Relaxed structures from a DFT study of Re on Ta's site in Ta2O5 (C2/c)

They can include metastable forms and reference structures, such as a clean host or a free molecule. Learned potentials proposed many of the starting structures, and made any amorphous part.

A periodic cell (O50ReTa19, charge -3, net moment 1 μB), relaxed in DD-RSH-CAM:
70
Lattice="6.4114 -7.3006 0.0282 -7.7548 -2.4335 5.341 -5.068 -7.3006 -5.3974" pbc="T T T"
Ta -0.633 -13.463 -4.159
O -5.355 -6.718 -3.98
Ta -3.641 -11.026 -3.933
Re -3.406 -6.072 -3.686
O -1.764 -14.949 -3.369
O -1.808 -10.083 -3.402
O -4.332 -9.534 -2.819
O 2.177 -11.866 -2.691
O -7.208 -9.997 -2.656
O -0.79 -12.418 -2.618
O -0.817 -7.604 -2.631
O -3.282 -11.839 -2.056
O 3.151 -9.374 -1.977
O -3.414 -7.075 -1.874
Ta -1.688 -6.086 -1.711
Ta -1.471 -10.978 -1.533
Ta -7.883 -8.515 -1.491
O -6.094 -12.73 -1.366
O 0.279 -10.243 -1.386
O -6.116 -7.868 -1.372
O 0.274 -5.461 -1.407
Ta -4.371 -8.609 -1.252
Ta 2.071 -10.886 -1.208
Ta 1.993 -6.026 -1.213
Ta -4.338 -13.483 -1.139
O -2.384 -14.246 -0.708
O -8.845 -11.873 -0.727
O -2.507 -9.441 -0.689
O -2.498 -4.518 -0.704
O 3.993 -6.966 -0.631
O -4.859 -14.82 -0.054
O -5.007 -10.027 -0.097
O 1.474 -7.56 -0.095
O -4.972 -5.07 -0.088
O 1.45 -2.702 -0.08
O -7.833 -9.516 0.041
O -1.532 -7.061 0.023
O -7.872 -14.357 0.061
O -1.415 -11.868 0.068
O -1.46 -2.174 0.069
O -10.263 -10.136 0.597
O 2.406 -5.2 0.647
O -3.913 -12.454 0.664
O -4.013 -7.647 0.68
O -3.955 -2.741 0.676
Ta -2.087 -8.442 1.118
Ta -8.52 -10.996 1.162
Ta -8.45 -5.997 1.189
Ta -2.122 -3.653 1.182
O -6.713 -11.644 1.339
O -0.328 -9.172 1.327
O -6.704 -6.728 1.317
O -0.358 -4.344 1.311
Ta -4.942 -6.071 1.442
Ta -4.953 -10.943 1.486
Ta 1.438 -8.487 1.481
O -9.393 -7.517 1.845
O -3.133 -10.05 2.012
O -3.116 -5.198 1.986
O -5.626 -9.487 2.591
O 0.8 -7.061 2.605
O -5.588 -4.611 2.614
O -2.142 -7.547 2.745
O -8.489 -5.057 2.756
O -4.644 -6.972 3.344
O -4.624 -2.104 3.347
Ta -2.779 -10.889 3.898
Ta -2.781 -6.114 3.898
O -0.995 -10.247 4.047
Ta -5.652 -3.633 4.185

A periodic cell (O50ReTa19, charge -4), relaxed in DD-RSH-CAM:
70
Lattice="6.4114 -7.3006 0.0282 -7.7548 -2.4335 5.341 -5.068 -7.3006 -5.3974" pbc="T T T"
Ta -0.634 -13.469 -4.157
O -5.367 -6.723 -3.957
Ta -3.652 -11.028 -3.912
Re -3.407 -6.068 -3.659
O -1.774 -14.946 -3.361
O -1.825 -10.081 -3.397
O -4.352 -9.54 -2.801
O 2.164 -11.876 -2.659
O -7.215 -9.996 -2.65
O -0.798 -12.42 -2.606
O -0.802 -7.613 -2.622
O -3.293 -11.836 -2.05
O 3.16 -9.362 -1.964
O -3.421 -7.09 -1.854
Ta -1.711 -6.087 -1.735
Ta -1.477 -10.98 -1.533
Ta -7.894 -8.519 -1.488
O -6.101 -12.732 -1.362
O 0.266 -10.236 -1.381
O -6.127 -7.863 -1.364
O 0.272 -5.441 -1.414
Ta 2.062 -10.889 -1.196
Ta -4.383 -8.606 -1.234
Ta 1.974 -6.022 -1.206
Ta -4.347 -13.494 -1.117
O -2.394 -14.247 -0.701
O -8.845 -11.885 -0.723
O -2.515 -9.445 -0.676
O -2.515 -4.508 -0.684
O 3.991 -6.967 -0.62
O -5.012 -10.027 -0.073
O 1.464 -7.558 -0.085
O -4.99 -5.07 -0.068
O 1.433 -2.699 -0.061
O -4.877 -14.818 -0.04
O -7.825 -9.516 0.046
O -1.54 -7.065 0.03
O -7.875 -14.362 0.072
O -1.427 -11.866 0.071
O -1.463 -2.173 0.078
O -10.243 -10.145 0.588
O -3.92 -12.455 0.678
O -4.022 -7.651 0.694
O 2.386 -5.198 0.653
O -3.964 -2.734 0.703
Ta -2.092 -8.434 1.11
Ta -8.527 -10.994 1.163
Ta -8.453 -5.999 1.2
Ta -2.129 -3.653 1.177
O -6.714 -11.656 1.339
O -0.335 -9.178 1.333
O -6.707 -6.73 1.325
O -0.369 -4.35 1.321
Ta -4.96 -10.956 1.505
Ta 1.427 -8.489 1.497
Ta -4.947 -6.064 1.46
O -9.401 -7.502 1.847
O -3.137 -10.055 2.027
O -3.114 -5.202 1.998
O -5.637 -9.492 2.603
O 0.785 -7.063 2.615
O -5.586 -4.614 2.63
O -2.145 -7.554 2.754
O -8.474 -5.054 2.768
O -4.648 -6.977 3.359
O -4.63 -2.102 3.358
Ta -2.786 -10.885 3.898
Ta -2.784 -6.121 3.901
O -0.996 -10.239 4.061
Ta -5.661 -3.635 4.216
